Relaxed structures from a DFT study of P on Se's site in free-standing monolayer SnSe (puckered)

They can include metastable forms and reference structures, such as a clean host or a free molecule. Learned potentials proposed many of the starting structures, and made any amorphous part.

A slab (PSe49Sn50, net moment 1 μB), relaxed in r2SCAN+rVV10:
100
Lattice="20.8404 0 0 0 22.4615 0 0 0 19" pbc="T T F"
Sn -0.001 0.03 7.936
Sn 4.178 0.024 7.994
Sn 16.66 0.023 7.993
Sn -0.001 17.98 7.998
Sn 8.337 0.045 8.06
Sn 12.501 0.045 8.06
Sn -0.001 4.51 8.103
Sn 4.125 4.522 8.134
Sn 8.321 4.545 8.135
Sn 12.517 4.545 8.134
Sn 16.712 4.522 8.133
Sn -0.001 13.51 8.117
Sn 4.175 13.507 8.125
Sn 16.663 13.507 8.125
Sn 4.159 18.014 8.061
Sn 8.335 17.987 8.066
Sn 12.502 17.987 8.066
Sn 16.678 18.014 8.061
Se 2.108 20.59 8.089
Se 18.73 20.59 8.088
Sn -0.001 9.024 8.158
Sn 4.167 9.029 8.163
Sn 8.336 9.025 8.183
Sn 12.501 9.026 8.183
Sn 16.671 9.03 8.162
Sn 8.334 13.528 8.161
Sn 12.504 13.528 8.161
Se 2.069 2.65 8.324
Se 18.768 2.65 8.321
Se 6.234 2.664 8.307
Se 10.419 2.68 8.318
Se 14.604 2.664 8.306
Se 2.086 16.117 8.291
Se 6.257 16.12 8.307
Se 10.419 16.112 8.326
Se 14.58 16.12 8.306
Se 18.752 16.117 8.29
Se 6.264 20.621 8.258
Se 10.419 20.637 8.293
Se 14.573 20.62 8.257
Se 10.419 7.135 8.396
Se 2.086 7.159 8.374
Se 6.255 7.155 8.384
Se 14.582 7.156 8.383
Se 18.751 7.159 8.374
Se 2.088 11.638 8.367
Se 6.261 11.636 8.387
Se 10.419 11.65 8.393
Se 14.576 11.636 8.386
Se 18.75 11.638 8.366
P -0.002 0.225 10.525
Se 4.136 0.333 10.682
Se 16.701 0.333 10.681
Se 8.323 0.414 10.731
Se 12.515 0.414 10.73
Se -0.002 18.43 10.656
Se 4.13 18.411 10.718
Se 8.332 18.383 10.731
Se 12.505 18.383 10.73
Se 16.707 18.411 10.717
Se -0.002 4.879 10.775
Se 4.156 4.88 10.8
Se 8.316 4.869 10.811
Se 12.522 4.869 10.811
Se 16.682 4.88 10.799
Se -0.002 9.41 10.821
Se 4.167 9.404 10.827
Se 8.341 9.402 10.846
Se 12.496 9.402 10.846
Se 16.67 9.404 10.827
Se -0.002 13.911 10.774
Se 4.16 13.921 10.784
Se 8.323 13.922 10.821
Se 12.515 13.922 10.82
Se 16.678 13.921 10.784
Sn 1.975 20.409 10.759
Sn 18.862 20.41 10.757
Sn 6.214 20.247 10.931
Sn 14.624 20.247 10.93
Sn 1.924 2.04 10.974
Sn 18.913 2.04 10.971
Sn 6.205 2.252 10.961
Sn 10.419 2.277 10.98
Sn 14.633 2.252 10.961
Sn 2.068 6.733 11.043
Sn 18.769 6.734 11.043
Sn 2.081 11.279 11.042
Sn 18.756 11.279 11.041
Sn 2.082 15.799 10.969
Sn 6.229 15.819 10.982
Sn 10.419 15.788 11.005
Sn 14.608 15.819 10.981
Sn 18.756 15.8 10.968
Sn 10.419 20.256 10.957
Sn 6.216 6.744 11.051
Sn 10.419 6.731 11.057
Sn 14.622 6.744 11.051
Sn 6.253 11.271 11.059
Sn 10.419 11.284 11.064
Sn 14.584 11.272 11.059

A slab (PSe49Sn50, net moment 1 μB), relaxed in r2SCAN+rVV10:
100
Lattice="20.8404 0 0 0 22.4615 0 0 0 19" pbc="T T F"
Sn 0 0.031 7.932
Sn 4.179 0.027 7.995
Sn 16.66 0.027 7.994
Sn -0.001 17.983 8
Sn 8.337 0.048 8.062
Sn 12.501 0.047 8.062
Sn -0.001 4.512 8.111
Sn 4.125 4.525 8.138
Sn 8.321 4.547 8.137
Sn 12.517 4.547 8.137
Sn 16.713 4.524 8.138
Sn -0.001 13.512 8.119
Sn 4.175 13.509 8.128
Sn 16.664 13.509 8.127
Sn 4.16 18.016 8.063
Sn 8.336 17.99 8.067
Sn 12.503 17.99 8.067
Sn 16.679 18.016 8.062
Se 2.108 20.592 8.089
Se 18.73 20.592 8.089
Sn -0.001 9.026 8.163
Sn 4.167 9.031 8.167
Sn 8.336 9.028 8.187
Sn 12.502 9.028 8.187
Sn 16.672 9.031 8.167
Sn 8.334 13.529 8.163
Sn 12.505 13.529 8.162
Se 2.07 2.652 8.332
Se 6.234 2.666 8.31
Se 10.419 2.682 8.32
Se 14.605 2.666 8.31
Se 18.769 2.652 8.333
Se 2.086 16.12 8.291
Se 6.257 16.122 8.308
Se 10.419 16.115 8.326
Se 14.582 16.122 8.308
Se 18.753 16.119 8.291
Se 6.265 20.623 8.259
Se 10.419 20.639 8.294
Se 14.574 20.623 8.259
Se 10.419 7.137 8.399
Se 2.087 7.16 8.381
Se 6.255 7.158 8.388
Se 14.583 7.158 8.388
Se 18.752 7.16 8.38
Se 2.088 11.64 8.37
Se 6.262 11.638 8.39
Se 14.577 11.637 8.39
Se 18.75 11.64 8.371
Se 10.419 11.651 8.396
P -0.001 0.226 10.521
Se 4.138 0.333 10.683
Se 16.701 0.333 10.683
Se 8.324 0.416 10.733
Se 12.515 0.416 10.733
Se -0.001 18.432 10.658
Se 4.13 18.414 10.72
Se 8.333 18.385 10.731
Se 12.506 18.385 10.731
Se 16.709 18.414 10.719
Se -0.001 4.881 10.782
Se 4.157 4.882 10.805
Se 8.316 4.87 10.814
Se 12.522 4.87 10.814
Se 16.682 4.882 10.805
Se -0.001 9.412 10.826
Se 4.168 9.407 10.831
Se 16.671 9.407 10.832
Se -0.001 13.914 10.776
Se 4.16 13.924 10.786
Se 8.324 13.926 10.822
Se 12.515 13.925 10.822
Se 16.678 13.924 10.786
Sn 1.976 20.412 10.758
Sn 18.863 20.412 10.759
Se 8.342 9.404 10.85
Se 12.497 9.405 10.85
Sn 6.214 20.249 10.933
Sn 14.624 20.249 10.932
Sn 1.925 2.038 10.98
Sn 18.913 2.039 10.982
Sn 6.206 2.254 10.964
Sn 10.419 2.279 10.982
Sn 14.632 2.254 10.964
Sn 2.069 6.736 11.049
Sn 18.77 6.736 11.048
Sn 2.082 11.282 11.045
Sn 18.757 11.281 11.046
Sn 2.083 15.803 10.969
Sn 6.23 15.822 10.983
Sn 10.419 15.791 11.006
Sn 14.608 15.822 10.983
Sn 18.756 15.803 10.969
Sn 10.419 20.258 10.958
Sn 6.217 6.746 11.055
Sn 10.419 6.733 11.06
Sn 14.622 6.746 11.055
Sn 6.254 11.274 11.063
Sn 10.419 11.286 11.068
Sn 14.584 11.274 11.063

A slab (PSe49Sn50, net moment 1 μB), relaxed in r2SCAN+rVV10:
100
Lattice="20.8404 0 0 0 22.4615 0 0 0 19" pbc="T T F"
Sn 20.835 0.031 7.915
Sn 4.178 0.034 7.999
Sn 16.654 0.037 8.002
Sn 20.838 17.976 7.994
Sn 8.335 0.051 8.08
Sn 12.499 0.05 8.079
Sn 20.838 4.514 8.122
Sn 4.175 13.503 8.127
Sn 16.659 13.502 8.123
Sn 20.837 13.503 8.113
Sn 4.159 18.014 8.065
Sn 8.333 17.994 8.073
Sn 12.5 17.995 8.072
Sn 16.677 18.014 8.065
Se 2.1 20.601 8.09
Se 18.731 20.603 8.088
Sn 4.122 4.524 8.157
Sn 8.319 4.545 8.158
Sn 12.514 4.546 8.159
Sn 16.711 4.526 8.153
Sn 4.166 9.028 8.172
Sn 8.335 9.023 8.197
Sn 12.498 9.022 8.194
Sn 16.668 9.027 8.171
Sn 20.838 9.021 8.166
Sn 8.333 13.531 8.166
Sn 12.502 13.531 8.166
Se 6.229 2.666 8.34
Se 10.416 2.683 8.348
Se 14.604 2.667 8.335
Se 2.083 16.12 8.295
Se 6.252 16.129 8.321
Se 10.417 16.121 8.339
Se 14.582 16.129 8.317
Se 18.75 16.12 8.295
Se 6.259 20.63 8.279
Se 10.417 20.644 8.317
Se 14.574 20.63 8.278
Se 2.065 2.656 8.372
Se 18.767 2.658 8.366
Se 10.417 7.131 8.424
Se 2.086 7.16 8.401
Se 6.256 7.156 8.411
Se 14.578 7.156 8.409
Se 18.749 7.159 8.398
Se 2.088 11.637 8.378
Se 6.263 11.638 8.402
Se 14.571 11.638 8.402
Se 18.747 11.637 8.377
Se 10.417 11.658 8.412
P 20.834 0.237 10.503
Se 4.13 0.33 10.689
Se 16.701 0.331 10.69
Se 12.513 0.417 10.749
Se 4.115 18.424 10.722
Se 8.327 18.387 10.737
Se 12.507 18.386 10.736
Se 16.72 18.426 10.722
Se 20.834 18.436 10.652
Se 8.32 0.415 10.751
Se 4.155 4.886 10.821
Se 8.312 4.869 10.833
Se 12.521 4.868 10.835
Se 16.679 4.886 10.818
Se 20.838 4.887 10.791
Se 4.167 9.41 10.836
Se 16.667 9.408 10.835
Se 20.837 9.414 10.829
Se 4.157 13.924 10.785
Se 8.32 13.933 10.826
Se 12.515 13.933 10.826
Se 16.676 13.923 10.782
Se 20.837 13.912 10.769
Sn 1.969 20.414 10.756
Sn 18.867 20.412 10.751
Se 8.342 9.407 10.86
Se 12.493 9.406 10.857
Sn 1.925 2.036 11.017
Sn 18.907 2.04 11.012
Sn 6.202 2.248 10.993
Sn 14.631 2.25 10.988
Sn 10.416 2.277 11.01
Sn 2.08 15.798 10.973
Sn 6.228 15.82 10.995
Sn 10.418 15.799 11.019
Sn 14.607 15.822 10.991
Sn 18.753 15.797 10.973
Sn 6.208 20.25 10.952
Sn 10.417 20.254 10.98
Sn 14.625 20.25 10.951
Sn 2.066 6.74 11.069
Sn 6.215 6.747 11.078
Sn 10.417 6.728 11.085
Sn 14.62 6.747 11.077
Sn 18.767 6.739 11.067
Sn 2.08 11.282 11.053
Sn 6.253 11.274 11.074
Sn 10.418 11.285 11.081
Sn 14.581 11.273 11.073
Sn 18.754 11.281 11.052

A slab (PSe49Sn50, charge +1), relaxed in HSE06:
100
Lattice="20.9809 0 0 0 22.5508 0 0 0 19" pbc="T T F"
Sn -0.001 0.04 7.86
Se 2.113 20.686 7.92
Se 18.87 20.684 7.938
Sn 4.215 0.048 8.011
Sn 16.769 0.045 8.019
Sn 0 18.007 7.982
Sn 8.395 0.045 8.125
Sn 12.588 0.045 8.129
Sn 4.176 18.073 8.096
Sn 8.39 18.073 8.146
Sn 12.592 18.071 8.149
Sn 16.804 18.073 8.098
Sn 0.001 4.572 8.166
Sn 4.155 4.56 8.209
Sn 8.382 4.557 8.245
Sn 12.602 4.556 8.246
Sn 16.828 4.555 8.214
Sn 0 13.527 8.182
Sn 4.218 13.535 8.209
Sn 16.763 13.536 8.214
Se 6.292 20.711 8.245
Se 2.078 2.686 8.301
Se 6.265 2.66 8.293
Se 10.491 2.679 8.334
Se 14.717 2.659 8.298
Se 18.907 2.682 8.303
Sn 8.402 9.049 8.323
Sn 12.581 9.047 8.328
Sn 0 9.066 8.263
Sn 4.211 9.073 8.274
Sn 16.771 9.072 8.275
Sn 8.398 13.595 8.29
Sn 12.583 13.596 8.29
Se 2.102 16.148 8.257
Se 18.879 16.148 8.258
Se 6.283 16.196 8.319
Se 14.697 16.192 8.323
Se 10.491 20.714 8.31
Se 14.69 20.71 8.252
Se 2.117 7.193 8.396
Se 6.318 7.173 8.427
Se 14.665 7.17 8.43
Se 18.864 7.193 8.397
Se 2.116 11.654 8.391
Se 6.338 11.667 8.436
Se 14.645 11.668 8.438
Se 18.864 11.653 8.392
Se 10.49 16.189 8.357
Se 10.492 7.12 8.453
Se 10.491 11.71 8.463
P 0.01 0.197 10.472
Se 0.005 18.515 10.648
Sn 1.969 20.506 10.565
Sn 19.005 20.499 10.588
Se 4.098 0.297 10.721
Se 16.884 0.3 10.728
Se 8.362 0.407 10.803
Se 12.618 0.406 10.806
Se 0.001 4.913 10.843
Se 0.001 13.946 10.837
Se 4.073 18.535 10.761
Se 8.363 18.466 10.816
Se 12.615 18.464 10.818
Se 16.901 18.526 10.763
Sn 1.938 2.049 10.939
Sn 19.049 2.044 10.939
Sn 6.238 2.247 10.942
Sn 14.743 2.248 10.948
Se 8.357 4.836 10.931
Se 12.623 4.836 10.932
Se 4.181 4.885 10.881
Se 16.804 4.881 10.887
Se 0.001 9.434 10.928
Se 4.21 9.432 10.941
Se 16.772 9.432 10.942
Se 4.185 13.971 10.866
Se 12.61 14.013 10.95
Se 16.798 13.972 10.872
Sn 2.091 15.849 10.943
Sn 18.891 15.85 10.944
Sn 6.234 20.347 10.921
Sn 14.746 20.343 10.927
Sn 10.491 2.275 10.998
Se 8.411 9.424 10.986
Se 12.571 9.423 10.991
Se 8.368 14.015 10.95
Sn 6.261 15.893 10.996
Sn 10.49 15.891 11.044
Sn 14.718 15.892 11
Sn 10.49 20.338 10.975
Sn 6.252 6.75 11.099
Sn 10.491 6.705 11.117
Sn 14.731 6.746 11.102
Sn 2.084 6.768 11.071
Sn 18.899 6.767 11.072
Sn 2.102 11.315 11.077
Sn 6.306 11.307 11.117
Sn 10.491 11.317 11.14
Sn 14.676 11.307 11.119
Sn 18.88 11.314 11.078

A slab (PSe49Sn50, charge +1), relaxed in HSE06:
100
Lattice="20.9809 0 0 0 22.5508 0 0 0 19" pbc="T T F"
Sn 20.606 0.28 7.65
Sn 16.61 0.099 8.08
Sn 0.095 4.516 8.113
Se 18.744 20.817 8.126
Sn 12.523 0.02 8.185
Sn 8.359 4.54 8.214
Sn 4.214 4.551 8.195
Sn 12.452 4.626 8.207
Sn 16.583 4.696 8.175
Sn 16.839 9.026 8.179
Sn 0.019 9.053 8.185
Sn 4.189 9.056 8.199
Sn 8.314 9.12 8.236
Sn 4.165 13.579 8.238
Sn 12.661 13.58 8.222
Sn 16.805 13.566 8.189
Sn 20.977 13.557 8.203
Sn 0.023 18.07 8.203
Sn 8.436 18.074 8.239
Sn 12.6 18.064 8.216
Sn 16.789 18.11 8.168
Sn 8.385 0.018 8.268
Sn 4.299 0.103 8.262
Se 19.035 2.518 8.253
Se 2.169 2.66 8.303
Sn 12.496 9.117 8.253
Sn 8.423 13.518 8.251
Sn 4.26 17.999 8.342
Se 10.445 2.682 8.448
Se 14.563 2.793 8.363
Se 14.815 7.021 8.387
Se 2.117 7.168 8.383
Se 18.909 7.178 8.369
Se 10.434 7.271 8.424
Se 10.615 11.578 8.4
Se 2.094 11.693 8.432
Se 6.289 11.725 8.429
Se 14.713 11.704 8.415
Se 18.892 11.673 8.393
Se 6.336 16.134 8.419
Se 10.493 16.197 8.438
Se 14.711 16.2 8.402
Se 18.921 16.238 8.402
Se 10.476 20.677 8.437
Se 14.634 20.714 8.377
Se 6.304 2.646 8.453
Se 6.288 7.208 8.456
Se 2.112 16.192 8.451
Se 6.291 20.696 8.493
Se 2.045 20.9 8.721
P 0.634 22.24 10
Se 12.553 0.422 10.846
Se 16.688 0.538 10.752
Se 0.04 4.909 10.781
Se 16.81 9.429 10.844
Se 16.898 18.59 10.802
Sn 19.078 20.59 10.798
Se 4.239 0.436 10.921
Se 8.384 0.408 10.935
Sn 1.919 1.885 10.889
Sn 18.697 2.466 10.91
Se 16.988 4.678 10.852
Se 4.19 4.891 10.865
Se 8.36 4.942 10.876
Se 12.509 5.036 10.884
Se 12.722 9.297 10.923
Se -0.002 9.404 10.86
Se 4.18 9.438 10.869
Se 8.373 9.508 10.914
Se 8.497 13.831 10.911
Se 16.808 13.949 10.855
Se 20.961 13.938 10.873
Se 4.186 13.952 10.918
Se 12.646 13.976 10.888
Se 8.422 18.439 10.911
Se 12.628 18.441 10.885
Se 20.948 18.49 10.876
Sn 14.577 2.353 11.031
Sn 18.967 6.736 11.031
Se 4.306 18.292 11.005
Sn 6.299 2.34 11.14
Sn 10.454 2.278 11.116
Sn 2.109 6.775 11.055
Sn 6.227 6.777 11.121
Sn 10.385 6.863 11.1
Sn 14.517 6.945 11.052
Sn 2.072 11.283 11.098
Sn 6.237 11.338 11.105
Sn 14.76 11.293 11.081
Sn 18.899 11.301 11.064
Sn 10.429 11.361 11.073
Sn 2.072 15.785 11.119
Sn 6.297 15.788 11.102
Sn 10.55 15.805 11.106
Sn 18.871 15.832 11.078
Sn 14.734 15.864 11.072
Sn 10.529 20.314 11.11
Sn 14.74 20.329 11.053
Sn 6.341 20.274 11.157
Sn 2.109 20.159 11.35

A slab (PSe49Sn50, charge -1), relaxed in r2SCAN+rVV10:
100
Lattice="20.8404 0 0 0 22.4615 0 0 0 19" pbc="T T F"
Sn 4.168 0.002 8.027
Sn 16.674 0 8.034
Sn 20.838 0.017 7.999
Sn -0.001 18.025 8.044
Sn 8.336 17.987 8.048
Sn 12.508 17.986 8.05
Sn 8.336 0.035 8.063
Sn 12.509 0.033 8.065
Sn -0.001 4.474 8.081
Sn 4.128 4.496 8.095
Sn 8.324 4.53 8.082
Sn 12.518 4.529 8.082
Sn 16.71 4.5 8.094
Sn -0.001 9.015 8.089
Sn 4.163 9.021 8.087
Sn 8.333 9.03 8.087
Sn 12.507 9.031 8.089
Sn 16.678 9.021 8.089
Sn 0 13.532 8.076
Sn 4.165 13.526 8.07
Sn 8.332 13.524 8.072
Sn 12.511 13.525 8.075
Sn 16.676 13.528 8.073
Sn 4.161 18.025 8.062
Sn 16.68 18.029 8.071
Se 2.119 20.586 8.243
Se 18.723 20.583 8.249
Se 2.077 2.628 8.332
Se 18.759 2.633 8.33
Se 6.245 2.66 8.317
Se 10.421 2.677 8.323
Se 14.595 2.66 8.32
Se 2.081 7.157 8.332
Se 6.252 7.167 8.337
Se 10.42 7.163 8.34
Se 14.587 7.169 8.34
Se 18.759 7.157 8.337
Se 2.082 11.661 8.328
Se 6.241 11.655 8.329
Se 10.42 11.657 8.332
Se 14.601 11.655 8.331
Se 18.759 11.662 8.33
Se 2.079 16.149 8.305
Se 6.264 16.125 8.299
Se 10.42 16.117 8.305
Se 14.576 16.124 8.303
Se 18.763 16.149 8.308
Se 6.275 20.616 8.293
Se 10.421 20.635 8.306
Se 14.567 20.613 8.299
P 20.836 0.23 10.569
Se 4.167 0.358 10.693
Se 8.333 0.421 10.724
Se 12.509 0.421 10.725
Se 16.674 0.357 10.7
Se 0.001 4.877 10.747
Se 8.328 4.904 10.744
Se 12.511 4.905 10.744
Se 0 9.416 10.749
Se 4.165 9.412 10.748
Se 8.336 9.421 10.746
Se 12.504 9.421 10.748
Se 16.678 9.414 10.75
Se 0.003 13.921 10.734
Se 4.161 13.922 10.729
Se 8.328 13.905 10.731
Se 12.513 13.905 10.732
Se 16.683 13.924 10.733
Se 0.004 18.427 10.701
Se 4.169 18.384 10.711
Se 8.346 18.373 10.708
Se 12.495 18.372 10.709
Se 16.676 18.383 10.718
Se 4.166 4.896 10.752
Se 16.673 4.897 10.751
Sn 1.988 20.386 10.926
Sn 18.878 20.403 10.933
Sn 1.913 2.039 10.988
Sn 18.929 2.041 10.987
Sn 6.21 2.258 10.974
Sn 10.422 2.276 10.984
Sn 14.631 2.258 10.977
Sn 2.072 6.735 10.995
Sn 18.768 6.733 10.999
Sn 6.223 6.76 10.999
Sn 10.419 6.764 10.997
Sn 14.615 6.761 11.001
Sn 2.081 11.279 10.99
Sn 6.251 11.278 10.991
Sn 10.42 11.292 10.993
Sn 14.59 11.28 10.994
Sn 18.76 11.281 10.991
Sn 2.089 15.797 10.97
Sn 6.24 15.8 10.965
Sn 10.423 15.76 10.973
Sn 14.607 15.806 10.97
Sn 18.755 15.799 10.973
Sn 6.224 20.225 10.961
Sn 10.423 20.24 10.965
Sn 14.625 20.219 10.967

A slab (PSe49Sn50, charge -1), relaxed in HSE06:
100
Lattice="20.9809 0 0 0 22.5508 0 0 0 19" pbc="T T F"
Sn 0.001 0.024 8.029
Sn 4.201 22.544 8.047
Sn 16.781 22.542 8.041
Sn 8.393 0.029 8.083
Sn 12.589 0.028 8.081
Sn 0.001 4.485 8.101
Sn 4.156 4.512 8.121
Sn 8.379 4.546 8.116
Sn 12.603 4.546 8.115
Sn 16.824 4.513 8.119
Sn 0 9.039 8.125
Sn 4.188 9.046 8.127
Sn 16.793 9.047 8.126
Sn 8.389 9.057 8.13
Sn 12.592 9.058 8.129
Sn 0 13.571 8.104
Sn 4.194 13.563 8.102
Sn 8.387 13.562 8.108
Sn 12.595 13.563 8.108
Sn 16.787 13.564 8.101
Sn 8.394 18.038 8.067
Sn 12.587 18.038 8.066
Sn 0 18.083 8.05
Sn 4.191 18.089 8.085
Sn 16.79 18.088 8.083
Se 14.672 16.172 8.249
Se 2.136 20.662 8.171
Se 6.319 20.687 8.241
Se 14.662 20.686 8.237
Se 18.847 20.661 8.166
Se 2.091 2.633 8.282
Se 18.889 2.635 8.276
Se 6.286 2.667 8.276
Se 10.49 2.683 8.277
Se 14.695 2.667 8.274
Se 2.093 7.173 8.313
Se 6.293 7.184 8.309
Se 10.491 7.179 8.312
Se 14.688 7.185 8.308
Se 18.887 7.173 8.311
Se 2.096 11.691 8.295
Se 6.28 11.681 8.299
Se 10.49 11.681 8.294
Se 14.701 11.682 8.298
Se 18.885 11.691 8.294
Se 2.094 16.201 8.252
Se 6.308 16.173 8.251
Se 10.49 16.158 8.26
Se 18.889 16.201 8.25
Se 10.49 20.712 8.255
P -0.001 0.218 10.599
Se 4.194 0.342 10.714
Se 16.789 0.341 10.708
Se 8.389 0.413 10.743
Se 12.593 0.413 10.741
Se 4.199 18.446 10.731
Se 8.404 18.433 10.724
Se 12.578 18.433 10.723
Se 16.784 18.445 10.729
Se 0.001 18.495 10.704
Se 0 4.877 10.769
Se 4.195 4.906 10.779
Se 8.383 4.911 10.78
Se 12.598 4.91 10.779
Se 16.786 4.906 10.776
Se 0 9.444 10.784
Se 4.189 9.436 10.787
Se 8.392 9.445 10.788
Se 12.59 9.446 10.787
Se 16.792 9.437 10.786
Se 8.383 13.944 10.763
Se 12.598 13.944 10.763
Se 0 13.967 10.759
Se 4.186 13.972 10.758
Se 16.795 13.973 10.758
Sn 18.994 20.47 10.846
Sn 1.928 2.038 10.939
Sn 19.054 2.04 10.933
Sn 6.253 2.254 10.93
Sn 10.492 2.278 10.936
Sn 14.73 2.252 10.927
Sn 10.491 15.805 10.93
Sn 2.102 15.855 10.918
Sn 6.278 15.861 10.919
Sn 14.704 15.864 10.918
Sn 18.88 15.856 10.916
Sn 6.265 20.293 10.909
Sn 10.491 20.309 10.913
Sn 14.718 20.291 10.905
Sn 1.994 20.464 10.851
Sn 2.084 6.743 10.971
Sn 18.897 6.743 10.97
Sn 6.264 6.777 10.969
Sn 10.491 6.777 10.968
Sn 14.717 6.777 10.968
Sn 2.094 11.315 10.957
Sn 6.292 11.31 10.962
Sn 10.491 11.331 10.956
Sn 14.689 11.312 10.961
Sn 18.887 11.315 10.957

A slab (PSe49Sn50, charge -2, net moment 1 μB), relaxed in r2SCAN+rVV10:
100
Lattice="20.8404 0 0 0 22.4615 0 0 0 19" pbc="T T F"
Se 2.444 21.523 7.085
Sn 4.584 0.189 8.103
Sn 12.528 0.029 8.743
Se 18.76 2.678 8.697
Sn 0.04 4.515 8.653
Sn 16.724 4.527 8.693
Sn 16.708 22.254 8.66
Sn 8.353 22.437 8.663
Sn 12.541 4.54 8.775
Sn 4.088 4.61 8.778
Sn 8.366 4.69 8.844
Sn 8.33 17.99 8.824
Se 2.084 2.701 8.91
Se 14.612 2.658 8.919
Sn 4.165 9.051 8.935
Sn 16.677 9.096 8.94
Sn 20.819 9.079 8.931
Sn 8.336 13.452 8.948
Sn 12.476 17.855 8.866
Sn 4.136 18.043 8.935
Sn 16.778 18.118 8.945
Se 6.327 20.494 8.894
Se 10.416 2.72 8.957
Se 6.295 2.876 8.982
Sn 8.369 9.097 8.962
Sn 12.539 9.121 8.978
Sn 4.165 13.505 8.988
Sn 0.002 13.576 9.016
Sn 12.548 13.615 9.007
Sn 16.691 13.622 9.036
Sn 0.064 18.002 9.007
Se 14.518 20.544 9.011
Se 10.427 20.632 8.986
Se 2.05 7.216 9.12
Se 6.246 7.204 9.139
Se 14.595 7.228 9.126
Se 18.742 7.219 9.101
Se 6.199 16.177 9.099
Se 18.617 20.297 9.061
Se 10.474 7.233 9.166
Se 6.221 11.607 9.237
Se 10.368 11.606 9.21
Se 2.071 11.674 9.231
Se 14.627 11.724 9.248
Se 10.364 16.041 9.192
Se 14.46 15.976 9.197
Se 2.121 16.09 9.236
Se 18.784 16.149 9.234
Sn 1.218 20.856 9.203
Se 18.755 11.711 9.252
P 0.044 0.122 10.737
Se 4.114 0.245 10.796
Se 16.719 0.357 11.273
Se 8.285 0.45 11.3
Sn 19.017 1.977 11.262
Se 20.821 4.813 11.348
Se 12.506 0.454 11.384
Se 16.718 4.808 11.383
Sn 1.945 1.842 11.477
Sn 6.065 2.162 11.539
Se 12.538 4.847 11.451
Se 4.135 4.885 11.454
Se 8.355 4.919 11.523
Se 12.428 18.408 11.502
Se 8.325 18.451 11.467
Sn 10.407 2.307 11.602
Sn 14.68 2.261 11.571
Se 8.332 9.344 11.631
Se 4.131 9.361 11.612
Se 12.539 9.444 11.647
Se 16.677 9.406 11.613
Se 20.821 9.406 11.607
Se 4.196 13.902 11.647
Se 8.266 13.888 11.599
Se 16.52 18.243 11.599
Se 4.216 18.416 11.577
Sn 6.26 20.35 11.598
Sn 18.792 6.649 11.724
Sn 14.662 6.674 11.743
Se 12.409 13.808 11.671
Se 0.012 13.938 11.68
Se 16.686 13.979 11.701
Se 0.076 18.423 11.68
Sn 14.588 20.202 11.696
Sn 10.404 20.312 11.665
Sn 19.16 20.641 11.695
Sn 2.033 6.663 11.751
Sn 6.213 6.751 11.779
Sn 10.454 6.751 11.8
Sn 6.251 15.802 11.784
Sn 2.069 11.241 11.879
Sn 6.257 11.184 11.891
Sn 10.462 11.318 11.867
Sn 14.618 11.315 11.894
Sn 18.746 11.263 11.893
Sn 10.408 15.695 11.856
Sn 2.113 15.772 11.897
Sn 14.657 15.931 11.861
Sn 18.768 15.858 11.899
Sn 2.192 20.275 11.915

A slab (PSe49Sn50, charge -2, net moment 1 μB), relaxed in r2SCAN+rVV10:
100
Lattice="20.8404 0 0 0 22.4615 0 0 0 19" pbc="T T F"
Sn 0.001 0.01 7.98
Sn 4.201 0.008 8.048
Sn 16.643 0.01 8.046
Sn 8.353 0.058 8.101
Sn 12.492 0.058 8.1
Sn 0.002 4.475 8.096
Sn 4.151 4.503 8.12
Sn 16.692 4.503 8.117
Sn 8.349 4.563 8.127
Sn 12.495 4.564 8.126
Sn 0.002 9.007 8.113
Sn 4.191 9.027 8.119
Sn 16.653 9.027 8.119
Sn 8.336 9.056 8.141
Sn 12.508 9.056 8.14
Sn 0.002 13.524 8.092
Sn 4.183 13.528 8.103
Sn 8.354 13.543 8.121
Sn 12.491 13.544 8.122
Sn 16.661 13.529 8.104
Sn 0.001 18.018 8.051
Sn 4.189 18.027 8.082
Sn 8.349 18.005 8.086
Sn 12.499 18.007 8.088
Sn 16.653 18.029 8.084
Se 2.131 20.589 8.236
Se 18.714 20.591 8.237
Se 2.082 2.63 8.335
Se 18.763 2.63 8.332
Se 6.264 2.66 8.326
Se 10.422 2.656 8.339
Se 14.58 2.66 8.326
Se 2.092 7.157 8.344
Se 18.752 7.157 8.344
Se 6.249 11.643 8.348
Se 14.595 11.643 8.348
Se 2.087 11.654 8.33
Se 18.757 11.654 8.33
Se 2.084 16.146 8.295
Se 6.277 16.109 8.308
Se 10.423 16.092 8.322
Se 14.568 16.11 8.312
Se 18.76 16.146 8.296
Se 6.288 20.6 8.299
Se 10.423 20.62 8.319
Se 14.557 20.6 8.299
Se 6.26 7.149 8.357
Se 14.585 7.148 8.356
Se 10.422 7.158 8.365
Se 10.422 11.626 8.353
P 0.002 0.213 10.551
Se 4.165 0.352 10.71
Se 16.681 0.354 10.708
Se 0.002 13.893 10.75
Se 0.004 18.407 10.706
Se 4.162 18.369 10.729
Se 8.34 18.374 10.742
Se 12.506 18.375 10.744
Se 16.684 18.369 10.73
Se 8.334 0.418 10.759
Se 12.511 0.418 10.759
Se 0.002 4.858 10.76
Se 4.157 4.879 10.775
Se 8.326 4.907 10.788
Se 12.517 4.907 10.788
Se 16.687 4.879 10.773
Se 0.002 9.396 10.771
Se 4.157 9.397 10.78
Se 8.327 9.422 10.798
Se 12.517 9.422 10.797
Se 16.688 9.398 10.779
Se 4.147 13.92 10.757
Se 8.327 13.9 10.777
Se 12.518 13.9 10.777
Se 16.698 13.922 10.758
Sn 1.961 20.418 10.913
Sn 18.892 20.423 10.914
Sn 1.888 2.054 10.984
Sn 18.958 2.055 10.982
Sn 6.203 2.265 10.978
Sn 10.423 2.274 11
Sn 14.642 2.265 10.978
Sn 2.063 6.75 11.001
Sn 18.781 6.749 11.001
Sn 6.197 6.762 11.017
Sn 10.422 6.765 11.02
Sn 14.647 6.762 11.017
Sn 2.066 11.299 10.99
Sn 6.225 11.288 11.008
Sn 10.422 11.29 11.015
Sn 14.619 11.287 11.008
Sn 18.778 11.3 10.99
Sn 2.063 15.826 10.959
Sn 6.215 15.814 10.975
Sn 10.423 15.756 10.992
Sn 14.631 15.817 10.979
Sn 18.782 15.827 10.96
Sn 6.197 20.231 10.967
Sn 10.423 20.234 10.977
Sn 14.651 20.232 10.967
